Relaxed structures: P21/m HfSe3(001) on P-4m2 Si3Ge(112) [diamond structure (110)]

2 cells of HfSe3(001) on 1 of Si3Ge(112), with [100] along [1-10]; the film is strained by +4.1% and +1.7% in the plane and −1.2% along its normal. The learned potential PET-MAD placed the film on the substrate, for up to three pairs of terminations. DFT then relaxed up to 6 Å on each side of the interface, with the rest of the substrate held and the rest of the film rigid, and the same atoms of each slab alone.

The strained slab of P21/m HfSe3(001) alone (12 Hf and 36 Se atoms), relaxed in r2SCAN+rVV10:
48
Lattice="5.4703 0 0 0 7.7543 0 0 0 38.4" pbc="T T F"
Se 0.364 3.837 6.871
Se 3.479 3.847 6.87
Se 0.362 7.714 6.867
Se 3.476 7.724 6.873
Hf 4.657 1.903 8.448
Hf 4.657 5.78 8.448
Se 1.921 1.903 9.418
Se 1.921 5.78 9.418
Se 4.657 3.841 10.376
Se 4.657 7.719 10.376
Hf 1.921 3.843 11.341
Hf 1.921 7.72 11.341
Se 3.092 1.818 12.927
Se 0.752 1.982 12.938
Se 3.092 5.695 12.927
Se 0.752 5.859 12.938
Se 2.224 0.059 16.18
Se 4.561 3.745 16.152
Se 2.224 3.936 16.18
Se 4.561 7.622 16.152
Hf 3.4 1.903 17.762
Hf 3.4 5.781 17.762
Se 0.666 1.901 18.722
Se 0.666 5.778 18.722
Se 3.405 3.843 19.682
Se 3.405 7.72 19.682
Hf 0.669 3.843 20.645
Hf 0.669 7.72 20.645
Se 1.84 1.818 22.23
Se 4.97 1.982 22.241
Se 1.84 5.695 22.23
Se 4.97 5.859 22.241
Se 0.971 0.059 25.483
Se 3.309 3.745 25.455
Se 0.971 3.936 25.483
Se 3.309 7.622 25.455
Hf 2.147 1.903 27.065
Hf 2.147 5.781 27.065
Se 4.882 1.901 28.029
Se 4.882 5.778 28.029
Se 2.152 3.844 28.985
Se 2.152 7.721 28.985
Hf 4.878 3.84 29.959
Hf 4.878 7.717 29.959
Se 0.581 1.919 31.533
Se 3.701 1.883 31.528
Se 0.581 5.796 31.533
Se 3.701 5.76 31.528
